Relaxed structures from a DFT study of interstitial Hf inside the layer in free-standing monolayer 1T-HfS2

They can include metastable forms and reference structures, such as a clean host or a free molecule. Learned potentials proposed many of the starting structures, and made any amorphous part.

A slab (Hf37S72, charge +2), relaxed in r2SCAN+rVV10:
109
Lattice="21.7999 0 0 -10.8999 18.8793 0 0 0 19" pbc="T T F"
S 2.136 1.391 7.645
S 10.764 16.336 7.646
S -7.33 16.82 7.83
S 5.566 1.159 7.931
S 12.68 13.481 7.931
S -5.487 13.599 7.921
S -1.827 13.642 7.937
S -3.62 16.833 7.921
S 1.823 7.342 8.033
S -3.661 10.456 7.999
S -0.01 10.481 7.983
S 3.653 10.478 8.013
S 1.819 13.649 7.983
S 5.453 13.631 8.034
S 0.015 16.824 7.999
S 9.122 1.097 8.056
S 12.751 1.083 8.126
S 7.314 4.224 8.098
S 3.677 4.277 8.073
S -1.836 7.312 8.065
S 5.503 7.346 8.076
S 9.122 7.321 8.137
S 16.338 7.297 8.126
S 7.29 10.442 8.076
S 10.899 10.435 8.098
S 14.512 10.433 8.057
S 9.036 13.558 8.073
S 3.651 16.815 8.066
S -0.066 4.147 8.182
S 10.947 4.197 8.162
S 14.597 4.16 8.232
S 12.74 7.302 8.162
S 7.276 16.865 8.183
Hf -10.393 18.588 8.153
S 16.431 1.049 8.271
S 18.208 4.126 8.27
S 20.229 0.907 8.641
Hf 3.76 0.091 9.197
Hf 12.701 15.579 9.197
Hf -5.459 15.738 9.267
Hf 7.305 0.009 9.433
Hf -1.828 9.47 9.439
Hf 1.814 9.474 9.432
Hf -3.641 12.597 9.369
Hf -0.017 12.597 9.388
Hf 3.603 12.573 9.432
Hf 14.545 12.55 9.433
Hf -1.829 15.736 9.369
Hf 1.786 15.729 9.439
Hf 10.901 0.001 9.499
Hf 5.516 3.204 9.509
Hf 1.893 3.278 9.5
Hf 0.018 6.379 9.49
Hf 3.674 6.363 9.5
Hf -5.449 9.44 9.499
Hf 5.451 9.44 9.499
Hf 7.227 12.517 9.5
Hf 10.884 12.502 9.509
Hf 9.008 15.602 9.5
Hf 5.386 15.676 9.491
Hf 12.731 3.145 9.631
Hf 9.116 3.152 9.56
Hf -3.644 6.33 9.566
Hf 7.298 6.307 9.567
Hf 10.919 6.283 9.611
Hf 14.543 6.283 9.631
Hf 9.088 9.407 9.567
Hf 12.729 9.411 9.561
Hf 3.597 18.872 9.566
Hf 16.36 3.142 9.733
Hf -1.8 3.302 9.802
Hf 7.142 18.789 9.803
S -9.328 17.973 10.358
S -7.306 14.754 10.729
S -5.529 17.831 10.729
Hf 21.294 0.293 10.845
S 3.625 2.016 10.818
S -1.838 11.579 10.838
S -3.695 14.721 10.767
S -0.046 14.684 10.838
S 10.967 14.733 10.818
S 7.251 2.065 10.934
S 1.866 5.323 10.926
S -3.611 8.448 10.942
S 0.002 8.446 10.901
S 3.611 8.439 10.922
S 5.399 11.534 10.922
S -5.437 11.583 10.873
S 1.78 11.56 10.861
S 12.738 11.569 10.934
S 7.224 14.603 10.926
S 3.588 14.656 10.901
S -1.849 17.798 10.873
S 1.78 17.784 10.942
S 10.887 2.057 11
S 5.448 5.25 10.966
S 9.082 5.231 11.016
S 7.248 8.402 10.985
S 10.911 8.4 11.016
S 14.563 8.424 11
S 9.079 11.538 10.966
S 14.521 2.048 11.078
S 12.728 5.239 11.062
S 16.388 5.281 11.078
S -1.779 5.4 11.068
S 5.335 17.722 11.069
S 18.231 2.062 11.17
S 0.137 2.545 11.354
S 8.765 17.49 11.355

A slab (Hf37S72), relaxed in r2SCAN+rVV10:
109
Lattice="21.7999 0 0 -10.8999 18.8793 0 0 0 19" pbc="T T F"
S 2.178 1.326 7.57
S 10.833 16.36 7.588
S -7.23 16.763 7.768
S 5.595 1.132 7.877
S 12.714 13.471 7.871
S -5.439 13.573 7.909
S -3.572 16.806 7.914
S 9.139 1.084 8.034
S -3.634 10.444 8.017
S 14.53 10.426 8.026
S 0.005 10.468 8.03
S 3.639 10.486 8.048
S 10.892 10.455 8.048
S -1.792 13.623 7.967
S 1.839 13.644 8.033
S 0.041 16.807 8.024
S 12.751 1.075 8.132
S 3.601 4.216 8.074
S 7.294 4.217 8.052
S 10.932 4.198 8.125
S -1.829 7.299 8.112
S 1.785 7.321 8.07
S 5.458 7.341 8.072
S 9.098 7.332 8.092
S 12.728 7.313 8.122
S 16.343 7.3 8.125
S 7.27 10.482 8.071
S 5.452 13.673 8.072
S 9.048 13.653 8.072
S 3.665 16.816 8.117
S -0.132 4.125 8.205
S 14.571 4.173 8.217
S 7.262 16.932 8.211
Hf -10.478 18.661 8.196
S 16.407 1.062 8.304
S 18.181 4.142 8.3
S 20.112 0.975 8.674
Hf 3.753 0.052 9.135
Hf 12.734 15.606 9.126
Hf -5.437 15.726 9.255
Hf 7.299 0.005 9.407
Hf 5.447 3.173 9.433
Hf -3.622 12.583 9.388
Hf 0.009 12.581 9.439
Hf 10.877 12.572 9.43
Hf 14.548 12.557 9.399
Hf -1.809 15.726 9.392
Hf 10.9 0.001 9.503
Hf 1.743 3.019 9.499
Hf 9.082 3.152 9.52
Hf 3.616 6.262 9.5
Hf 7.258 6.301 9.511
Hf -5.448 9.439 9.494
Hf -1.811 9.44 9.477
Hf 1.83 9.437 9.488
Hf 5.449 9.437 9.5
Hf 9.071 9.441 9.509
Hf 12.713 9.437 9.514
Hf 3.642 12.577 9.489
Hf 7.282 12.612 9.499
Hf 1.818 15.728 9.484
Hf 9.15 15.847 9.5
Hf 12.71 3.154 9.609
Hf -3.644 6.323 9.591
Hf 0.025 6.305 9.568
Hf 10.892 6.298 9.559
Hf 14.525 6.296 9.605
Hf 5.451 15.708 9.569
Hf 3.602 18.877 9.598
Hf 16.339 3.155 9.742
Hf -1.829 3.277 9.866
Hf 7.151 18.833 9.872
S -9.211 17.903 10.326
S -7.283 14.738 10.694
S -5.503 17.815 10.699
Hf 21.401 0.255 10.804
S 3.637 1.949 10.795
S -3.672 14.705 10.78
S 11.033 14.754 10.788
S 7.237 2.065 10.886
S 1.85 5.227 10.926
S 5.448 5.207 10.929
S 0.006 8.426 10.947
S 3.629 8.398 10.927
S 1.802 11.545 10.906
S 5.443 11.537 10.928
S -5.444 11.58 10.866
S -1.829 11.566 10.872
S 9.116 11.557 10.927
S 12.731 11.581 10.88
S -0.031 14.679 10.875
S 3.608 14.661 10.95
S 7.3 14.662 10.927
S -1.848 17.803 10.872
S 10.862 2.074 10.98
S 9.064 5.238 10.968
S 12.695 5.259 11.03
S 7.262 8.394 10.951
S 10.897 8.413 10.964
S 14.536 8.438 10.974
S -3.63 8.456 10.964
S 1.765 17.796 10.971
S 14.475 2.076 11.088
S 16.34 5.31 11.084
S -1.817 5.413 11.123
S 5.31 17.746 11.127
S 18.131 2.121 11.231
S 0.059 2.549 11.43
S 8.752 17.562 11.412

A slab (Hf37S72, net moment 2 μB), relaxed in r2SCAN+rVV10:
109
Lattice="21.7999 0 0 -10.8999 18.8793 0 0 0 19" pbc="T T F"
S 2.164 1.36 7.593
S 10.798 16.355 7.612
S -7.273 16.788 7.786
S 5.585 1.146 7.895
S 12.696 13.479 7.892
S -5.46 13.586 7.899
S -1.808 13.632 7.945
S -3.592 16.818 7.902
S 9.136 1.092 8.038
S -3.648 10.446 8.006
S 14.52 10.426 8.032
S -0.002 10.472 8.001
S 3.644 10.483 8.031
S 1.832 13.649 8.003
S 0.032 16.818 8.01
S 12.754 1.083 8.139
S 3.633 4.243 8.068
S 7.303 4.222 8.074
S 10.942 4.199 8.145
S -1.837 7.302 8.091
S 1.799 7.329 8.053
S 5.477 7.342 8.072
S 9.109 7.327 8.117
S 12.734 7.306 8.142
S 16.337 7.296 8.133
S 10.893 10.446 8.071
S 7.279 10.464 8.071
S 9.04 13.61 8.066
S 5.451 13.657 8.054
S 3.659 16.821 8.094
S -0.11 4.137 8.2
S 14.58 4.169 8.236
S 7.264 16.906 8.204
Hf -10.44 18.637 8.186
S 16.417 1.059 8.293
S 18.189 4.136 8.29
S 20.16 0.952 8.663
Hf 3.767 0.064 9.154
Hf 12.728 15.594 9.153
Hf -5.441 15.729 9.253
Hf 7.307 0.007 9.411
Hf -3.63 12.588 9.369
Hf -0.003 12.588 9.409
Hf 14.547 12.552 9.404
Hf -1.816 15.731 9.372
Hf 10.902 0.001 9.504
Hf 1.807 3.13 9.5
Hf 5.478 3.189 9.467
Hf 9.097 3.153 9.541
Hf 0.023 6.338 9.534
Hf 3.637 6.299 9.5
Hf 7.275 6.305 9.537
Hf -5.45 9.441 9.497
Hf 5.448 9.436 9.499
Hf 9.077 9.426 9.536
Hf 12.719 9.426 9.535
Hf -1.818 9.455 9.46
Hf 1.823 9.453 9.463
Hf 10.88 12.541 9.466
Hf 3.625 12.574 9.463
Hf 7.258 12.572 9.499
Hf 1.804 15.727 9.465
Hf 5.421 15.692 9.534
Hf 9.082 15.73 9.499
Hf 12.718 3.15 9.632
Hf -3.647 6.331 9.59
Hf 10.904 6.292 9.591
Hf 14.531 6.293 9.629
Hf 3.597 18.874 9.596
Hf 16.343 3.153 9.748
Hf -1.827 3.294 9.846
Hf 7.141 18.818 9.848
S -9.254 17.935 10.337
S -7.291 14.747 10.708
S -5.513 17.82 10.711
Hf 21.36 0.276 10.814
S 3.638 1.973 10.799
S -3.679 14.711 10.765
S 11.009 14.744 10.796
S 7.243 2.06 10.91
S 5.449 5.222 10.947
S 1.858 5.268 10.932
S 0.006 8.435 10.926
S 3.621 8.415 10.928
S 5.423 11.536 10.928
S 9.102 11.549 10.945
S -5.439 11.586 10.862
S -1.834 11.575 10.856
S 1.791 11.552 10.883
S 12.738 11.579 10.906
S 7.267 14.633 10.933
S -0.04 14.68 10.858
S 3.6 14.656 10.928
S -1.849 17.796 10.868
S 10.871 2.063 10.995
S 9.07 5.234 10.999
S 7.257 8.397 10.968
S 10.904 8.411 10.997
S 14.549 8.437 10.99
S -3.622 8.457 10.964
S 1.77 17.788 10.969
S 14.496 2.064 11.102
S 12.71 5.251 11.056
S 16.362 5.298 11.099
S -1.799 5.408 11.106
S 5.325 17.734 11.108
S 18.176 2.094 11.214
S 0.096 2.552 11.407
S 8.766 17.527 11.388

A slab (Hf37S72), relaxed in r2SCAN+rVV10:
109
Lattice="21.7999 0 0 -10.8999 18.8793 0 0 0 19" pbc="T T F"
S 2.435 1.41 7.271
S 5.715 1.153 7.753
S 3.853 4.375 7.759
S -0.081 4.135 7.899
S 7.434 4.293 7.945
S 1.833 7.361 7.91
S -7.361 16.744 7.887
S -3.605 16.788 7.9
S 9.194 1.096 7.976
S -1.868 7.299 7.969
S 5.543 7.413 7.978
S -3.676 10.461 8
S -0.022 10.476 7.969
S 3.649 10.5 8.036
S -5.51 13.61 7.958
S -1.836 13.62 7.965
S 1.809 13.631 8.048
S 0.021 16.79 8.034
S 12.761 1.064 8.141
S 18.136 4.092 8.119
S 11.002 4.235 8.1
S 16.339 7.305 8.093
S 9.168 7.409 8.098
S 12.759 7.364 8.137
S 7.299 10.518 8.136
S 14.499 10.494 8.086
S 12.612 13.661 8.107
S 14.592 4.16 8.197
S 10.899 10.553 8.187
S 5.429 13.646 8.196
S 3.633 16.761 8.198
Hf 0.574 0.34 8.317
S 16.374 0.958 8.317
S 9.014 13.703 8.308
S 7.199 16.745 8.446
S 19.939 0.737 8.536
S 10.608 16.905 8.532
Hf 3.878 0.132 9.033
Hf 2.054 3.295 9.043
Hf 7.355 0.028 9.347
Hf 5.603 3.235 9.27
Hf 0.036 6.289 9.314
Hf -5.435 15.766 9.301
Hf 3.702 6.356 9.354
Hf -1.825 9.422 9.405
Hf 1.8 9.429 9.399
Hf -3.652 12.588 9.398
Hf -0.039 12.564 9.428
Hf -1.834 15.724 9.393
Hf 10.899 0.001 9.499
Hf -1.839 3.19 9.507
Hf 9.156 3.18 9.466
Hf -3.631 6.293 9.504
Hf 7.331 6.34 9.467
Hf -5.448 9.44 9.496
Hf 5.451 9.44 9.499
Hf 3.57 12.54 9.53
Hf -7.266 12.588 9.492
Hf -9.057 15.691 9.497
Hf 1.745 15.701 9.531
Hf 12.736 3.157 9.604
Hf 10.94 6.316 9.567
Hf 14.554 6.293 9.597
Hf 9.102 9.451 9.597
Hf 12.727 9.457 9.59
Hf 7.2 12.524 9.645
Hf 16.337 3.116 9.698
Hf 10.867 12.59 9.684
Hf 5.299 15.646 9.728
Hf 3.545 18.853 9.652
Hf 8.848 15.585 9.96
Hf 7.02 18.75 9.967
S 0.295 1.976 10.471
S -9.038 18.145 10.466
S 3.705 2.137 10.555
S 1.888 5.178 10.693
S -5.472 17.924 10.683
Hf 10.327 18.545 10.685
S 7.269 2.12 10.8
S 5.473 5.235 10.803
S 0.003 8.327 10.809
S -3.689 14.719 10.8
S -1.71 5.222 10.893
S 9.093 5.25 10.949
S -3.597 8.387 10.909
S 3.603 8.363 10.862
S -1.857 11.516 10.858
S 1.734 11.472 10.899
S -5.437 11.574 10.903
S -0.1 14.645 10.897
S -7.232 14.787 10.881
S -1.859 17.817 10.857
S 10.881 2.091 10.963
S 12.738 5.261 11.031
S 16.412 5.271 11.039
S 7.254 8.38 10.961
S 10.925 8.404 11.026
S 14.578 8.419 10.994
S 5.358 11.466 11.018
S 12.77 11.579 11.027
S 1.706 17.785 11.021
S 14.506 2.094 11.098
S 18.262 2.137 11.113
S 9.069 11.518 11.088
S 3.467 14.588 11.052
S 10.982 14.743 11.103
S 7.048 14.505 11.242
S 5.185 17.728 11.246
S 8.466 17.473 11.729

A slab (Hf37S72, net moment 4 μB), relaxed in r2SCAN+rVV10:
109
Lattice="21.7999 0 0 -10.8999 18.8793 0 0 0 19" pbc="T T F"
S 2.165 1.356 7.617
S 10.806 16.345 7.631
S 5.593 1.152 7.923
S 12.698 13.469 7.926
S -5.473 13.603 7.937
S -7.321 16.816 7.863
S -3.612 16.822 7.937
S 9.127 1.093 8.047
S 1.816 7.342 8.033
S 14.518 10.436 8.047
S -3.653 10.463 8.013
S -0.002 10.482 7.997
S 3.651 10.482 8.028
S -1.818 13.64 7.952
S 1.825 13.646 7.999
S 5.453 13.64 8.038
S 0.017 16.817 8.015
S 12.742 1.084 8.109
S 7.309 4.226 8.089
S 10.94 4.199 8.14
S 3.652 4.251 8.077
S -1.83 7.32 8.069
S 5.488 7.346 8.076
S 9.114 7.328 8.115
S 12.736 7.312 8.14
S 16.333 7.31 8.106
S 10.897 10.444 8.092
S 7.285 10.459 8.079
S 9.046 13.595 8.082
S 3.65 16.809 8.073
S 16.416 1.049 8.243
S -0.08 4.148 8.178
S 18.2 4.145 8.24
S 14.586 4.169 8.209
S 7.271 16.877 8.183
Hf -10.38 18.594 8.229
S 20.178 0.943 8.6
Hf 3.821 0.095 9.211
Hf 12.73 15.532 9.213
Hf -5.436 15.729 9.297
Hf 7.335 0.013 9.447
Hf -1.817 9.468 9.448
Hf 14.559 12.528 9.446
Hf -3.629 12.593 9.392
Hf -0.009 12.595 9.415
Hf -1.817 15.731 9.393
Hf 10.902 0.003 9.504
Hf 1.83 3.168 9.499
Hf 5.501 3.216 9.496
Hf 3.649 6.32 9.501
Hf 7.289 6.313 9.549
Hf 0.035 6.371 9.506
Hf -5.448 9.443 9.502
Hf 5.45 9.439 9.504
Hf 1.824 9.469 9.457
Hf 10.869 12.511 9.501
Hf 3.613 12.569 9.459
Hf 7.25 12.557 9.507
Hf 1.794 15.724 9.452
Hf 5.401 15.668 9.51
Hf 9.066 15.704 9.505
Hf 9.109 3.16 9.557
Hf 12.721 3.154 9.614
Hf 10.913 6.289 9.593
Hf 14.532 6.292 9.613
Hf -3.656 6.358 9.557
Hf 9.079 9.413 9.552
Hf 12.721 9.416 9.558
Hf 3.571 18.873 9.561
Hf 16.341 3.157 9.708
Hf -1.828 3.357 9.79
Hf 7.087 18.79 9.792
S -9.271 17.947 10.403
Hf 21.294 0.307 10.775
S 3.633 2.005 10.822
S -7.298 14.741 10.763
S -3.684 14.716 10.796
S 10.983 14.737 10.826
S -5.511 17.835 10.762
S 7.254 2.075 10.934
S 1.855 5.286 10.924
S 0.005 8.44 10.915
S 3.618 8.423 10.929
S 5.415 11.537 10.932
S -5.431 11.576 10.898
S -1.834 11.572 10.867
S 1.789 11.555 10.894
S 12.734 11.565 10.936
S 7.251 14.632 10.93
S -0.036 14.685 10.868
S 3.596 14.659 10.919
S -1.837 17.8 10.899
S 10.888 2.068 10.993
S 5.45 5.242 10.97
S 9.079 5.238 11.01
S -3.616 8.449 10.958
S 7.253 8.401 10.981
S 10.906 8.402 11.011
S 14.556 8.422 10.993
S 9.088 11.542 10.974
S 1.779 17.792 10.961
S 14.518 2.063 11.069
S 18.226 2.069 11.14
S 12.723 5.245 11.055
S 16.376 5.282 11.067
S -1.798 5.418 11.079
S 5.317 17.734 11.082
S 0.093 2.554 11.383
S 8.753 17.533 11.377

A slab (Hf37S72, charge +1, net moment 1 μB), relaxed in r2SCAN+rVV10:
109
Lattice="21.7999 0 0 -10.8999 18.8793 0 0 0 19" pbc="T T F"
S 2.166 1.358 7.6
S 10.803 16.347 7.612
S -7.274 16.787 7.792
S 5.585 1.145 7.902
S 12.699 13.475 7.898
S -5.461 13.584 7.911
S -1.807 13.632 7.948
S -3.592 16.82 7.913
S 9.133 1.092 8.045
S 1.802 7.329 8.05
S -3.648 10.448 8.006
S 14.52 10.427 8.041
S -0.001 10.472 8.004
S 3.646 10.481 8.028
S 1.832 13.646 8.005
S 5.454 13.654 8.049
S 0.03 16.817 8.009
S 12.751 1.082 8.131
S 3.635 4.239 8.077
S 7.303 4.22 8.076
S 10.938 4.199 8.147
S -1.834 7.303 8.089
S 5.478 7.342 8.075
S 9.109 7.326 8.115
S 12.732 7.307 8.145
S 16.338 7.298 8.127
S 10.896 10.445 8.073
S 7.28 10.463 8.074
S 9.044 13.611 8.074
S 3.659 16.819 8.09
S -0.106 4.133 8.194
S 14.582 4.168 8.229
S 7.27 16.906 8.194
Hf -10.441 18.631 8.179
S 16.417 1.061 8.29
S 18.19 4.135 8.289
S 20.165 0.951 8.662
Hf 3.763 0.067 9.161
Hf 12.724 15.592 9.157
Hf -5.443 15.73 9.253
Hf 7.306 0.008 9.418
Hf -3.63 12.59 9.375
Hf -0.001 12.588 9.408
Hf 14.547 12.552 9.413
Hf -1.816 15.73 9.376
Hf 10.901 0.001 9.501
Hf 1.807 3.129 9.5
Hf 5.479 3.19 9.469
Hf 9.098 3.153 9.544
Hf 0.024 6.341 9.53
Hf 3.638 6.3 9.498
Hf 7.274 6.306 9.537
Hf -5.449 9.441 9.497
Hf 5.449 9.437 9.498
Hf 9.075 9.426 9.536
Hf 12.719 9.424 9.539
Hf -1.818 9.456 9.455
Hf 1.825 9.453 9.46
Hf 10.879 12.538 9.467
Hf 3.626 12.573 9.46
Hf 7.258 12.571 9.497
Hf 1.803 15.727 9.457
Hf 5.42 15.691 9.527
Hf 9.086 15.737 9.497
Hf 12.718 3.151 9.624
Hf -3.645 6.331 9.581
Hf 10.902 6.292 9.589
Hf 14.531 6.291 9.622
Hf 3.598 18.874 9.584
Hf 16.345 3.151 9.746
Hf -1.823 3.294 9.839
Hf 7.143 18.816 9.838
S -9.26 17.935 10.335
S -7.291 14.747 10.707
S -5.514 17.819 10.71
Hf 21.357 0.273 10.818
S 3.632 1.974 10.805
S -3.681 14.712 10.769
S 11.006 14.747 10.8
S 7.242 2.063 10.909
S 5.447 5.225 10.948
S 1.855 5.268 10.922
S 0.004 8.435 10.922
S 3.62 8.416 10.921
S 5.422 11.536 10.921
S -5.439 11.584 10.867
S -1.832 11.573 10.851
S 1.792 11.552 10.881
S 9.098 11.55 10.945
S 12.735 11.578 10.905
S 7.266 14.637 10.92
S -0.036 14.68 10.852
S 3.6 14.659 10.922
S -1.848 17.798 10.871
S 10.873 2.064 10.992
S 9.069 5.236 10.993
S 12.709 5.25 11.05
S 7.254 8.398 10.968
S 10.902 8.409 10.991
S 14.549 8.434 10.988
S -3.62 8.456 10.953
S 1.772 17.788 10.956
S 14.495 2.062 11.087
S 16.362 5.299 11.085
S -1.8 5.411 11.098
S 5.323 17.735 11.097
S 18.176 2.095 11.205
S 0.093 2.554 11.4
S 8.757 17.528 11.382

A slab (Hf37S72, charge +1, net moment 3 μB), relaxed in r2SCAN+rVV10:
109
Lattice="21.7999 0 0 -10.8999 18.8793 0 0 0 19" pbc="T T F"
S 2.158 1.362 7.612
S 10.799 16.35 7.621
S -7.327 16.822 7.836
S 5.591 1.159 7.918
S 12.693 13.465 7.914
S -5.476 13.598 7.911
S -1.817 13.64 7.935
S -3.61 16.829 7.913
S 9.13 1.1 8.047
S 1.814 7.337 8.035
S 14.514 10.429 8.043
S -3.658 10.455 7.998
S -0.002 10.478 7.982
S 3.651 10.482 8.017
S 1.829 13.648 7.984
S 5.455 13.644 8.035
S 0.021 16.826 8
S 12.746 1.091 8.127
S 7.309 4.226 8.092
S 3.652 4.25 8.076
S -1.836 7.312 8.069
S 5.488 7.344 8.076
S 9.115 7.326 8.13
S 16.33 7.302 8.125
S 10.896 10.441 8.09
S 7.287 10.458 8.075
S 9.046 13.596 8.076
S 3.655 16.819 8.07
S -0.09 4.143 8.186
S 10.943 4.201 8.156
S 14.588 4.167 8.232
S 12.735 7.306 8.154
S 7.272 16.889 8.186
Hf -10.395 18.602 8.211
S 16.419 1.055 8.266
S 18.197 4.14 8.265
S 20.177 0.946 8.62
Hf 3.814 0.093 9.189
Hf 12.728 15.538 9.185
Hf -5.436 15.728 9.262
Hf 7.329 0.014 9.432
Hf -1.816 9.465 9.437
Hf 1.826 9.465 9.445
Hf 14.555 12.532 9.427
Hf -3.629 12.591 9.363
Hf -0.006 12.593 9.39
Hf 3.618 12.57 9.446
Hf -1.816 15.732 9.365
Hf 1.798 15.724 9.439
Hf 10.902 0.003 9.501
Hf 1.828 3.166 9.499
Hf 5.496 3.214 9.495
Hf 3.647 6.318 9.5
Hf 0.035 6.366 9.504
Hf -5.449 9.442 9.497
Hf 5.45 9.439 9.498
Hf 10.869 12.516 9.494
Hf 7.251 12.559 9.499
Hf 5.406 15.671 9.503
Hf 9.068 15.705 9.499
Hf 9.105 3.16 9.562
Hf 12.72 3.153 9.634
Hf 7.284 6.313 9.552
Hf 10.909 6.291 9.607
Hf 14.532 6.293 9.632
Hf -3.652 6.353 9.567
Hf 9.077 9.418 9.552
Hf 12.719 9.418 9.558
Hf 3.577 18.872 9.569
Hf 16.34 3.156 9.737
Hf -1.825 3.35 9.813
Hf 7.095 18.792 9.811
S -9.267 17.942 10.381
S -7.294 14.744 10.732
S -5.512 17.829 10.734
Hf 21.311 0.297 10.791
S 3.632 1.994 10.814
S -1.833 11.578 10.842
S -3.685 14.717 10.766
S -0.04 14.682 10.843
S 10.992 14.742 10.812
S 7.25 2.066 10.93
S 1.854 5.287 10.923
S 0.006 8.444 10.906
S 3.615 8.426 10.922
S 5.414 11.539 10.922
S -5.428 11.584 10.87
S 1.787 11.557 10.867
S 12.74 11.573 10.927
S 7.252 14.632 10.922
S 3.595 14.657 10.907
S -1.841 17.793 10.873
S 10.884 2.06 11
S 5.447 5.24 10.964
S 9.075 5.237 11.015
S 7.252 8.402 10.98
S 10.905 8.407 11.014
S 14.561 8.43 10.997
S -3.612 8.457 10.951
S 9.089 11.546 10.962
S 1.776 17.784 10.954
S 14.514 2.056 11.087
S 12.721 5.246 11.062
S 16.379 5.289 11.085
S -1.792 5.423 11.083
S 5.317 17.726 11.082
S 18.231 2.065 11.162
S 0.101 2.549 11.388
S 8.761 17.528 11.378

A slab (Hf37S72, charge +2), relaxed in HSE06:
109
Lattice="21.8967 0 0 -10.9484 18.9631 0 0 0 19" pbc="T T F"
S 2.146 1.394 7.644
S 10.814 16.411 7.648
S -7.36 16.891 7.833
S 5.592 1.164 7.933
S 12.736 13.54 7.935
S -5.511 13.659 7.925
S -1.835 13.702 7.938
S -3.636 16.906 7.924
S 1.831 7.374 8.036
S -3.679 10.502 8.001
S -0.01 10.526 7.984
S 3.669 10.524 8.017
S 1.828 13.709 7.985
S 5.478 13.692 8.038
S 0.015 16.898 8.002
S 9.162 1.101 8.061
S 12.806 1.088 8.132
S 7.344 4.242 8.104
S 3.691 4.292 8.077
S -1.845 7.343 8.068
S 16.409 7.33 8.131
S 5.526 7.378 8.082
S 9.161 7.354 8.144
S 7.322 10.49 8.083
S 10.947 10.483 8.105
S 14.575 10.479 8.061
S 9.077 13.621 8.08
S 3.667 16.89 8.069
Hf -10.45 18.678 8.146
S -0.07 4.163 8.186
S 10.994 4.216 8.168
S 14.659 4.179 8.237
S 12.794 7.335 8.169
S 7.31 16.942 8.188
S 16.503 1.052 8.278
S 18.289 4.145 8.277
S 20.315 0.913 8.653
Hf 3.775 0.09 9.189
Hf 12.757 15.649 9.192
Hf -5.48 15.806 9.267
Hf 7.339 0.009 9.432
Hf -1.836 9.511 9.436
Hf 1.822 9.515 9.431
Hf 3.62 12.629 9.431
Hf 14.61 12.604 9.433
Hf -3.656 12.651 9.366
Hf -0.017 12.652 9.385
Hf -1.836 15.805 9.366
Hf 1.794 15.798 9.437
Hf 10.949 0 9.5
Hf 5.539 3.218 9.511
Hf 1.9 3.29 9.498
Hf 0.018 6.405 9.488
Hf 3.689 6.389 9.5
Hf -5.474 9.482 9.5
Hf 5.474 9.482 9.501
Hf 7.26 12.574 9.502
Hf 10.931 12.558 9.512
Hf 5.41 15.746 9.49
Hf 9.05 15.673 9.502
Hf 9.155 3.166 9.563
Hf 12.785 3.159 9.633
Hf 7.329 6.335 9.569
Hf 10.966 6.311 9.615
Hf 14.605 6.312 9.633
Hf -3.661 6.359 9.567
Hf 9.127 9.449 9.57
Hf 12.784 9.452 9.564
Hf 3.611 18.955 9.568
Hf 16.429 3.157 9.732
Hf -1.808 3.314 9.808
Hf 7.174 18.872 9.81
S -9.366 18.051 10.345
S -7.34 14.818 10.722
S -5.554 17.912 10.722
S 3.639 2.021 10.812
S -1.846 11.629 10.831
S -0.045 14.747 10.832
S -3.71 14.784 10.762
S 11.019 14.801 10.815
Hf 21.399 0.286 10.851
S 7.282 2.073 10.931
S 1.871 5.342 10.921
S -3.627 8.485 10.938
S 0.002 8.481 10.895
S 3.626 8.474 10.919
S -5.46 11.634 10.868
S 1.788 11.61 10.856
S 5.422 11.586 10.92
S 12.795 11.62 10.932
S 3.605 14.722 10.896
S 7.257 14.672 10.924
S -1.857 17.875 10.868
S 1.787 17.862 10.939
S 10.934 2.065 10.998
S 5.471 5.272 10.963
S 9.121 5.254 11.016
S 7.28 8.439 10.984
S 10.959 8.437 11.016
S 14.628 8.462 10.998
S 9.119 11.59 10.965
S 14.584 2.057 11.075
S 12.784 5.262 11.061
S 16.46 5.305 11.075
S -1.788 5.424 11.065
S 5.357 17.8 11.067
S 18.309 2.072 11.167
S 0.135 2.552 11.352
S 8.803 17.57 11.356
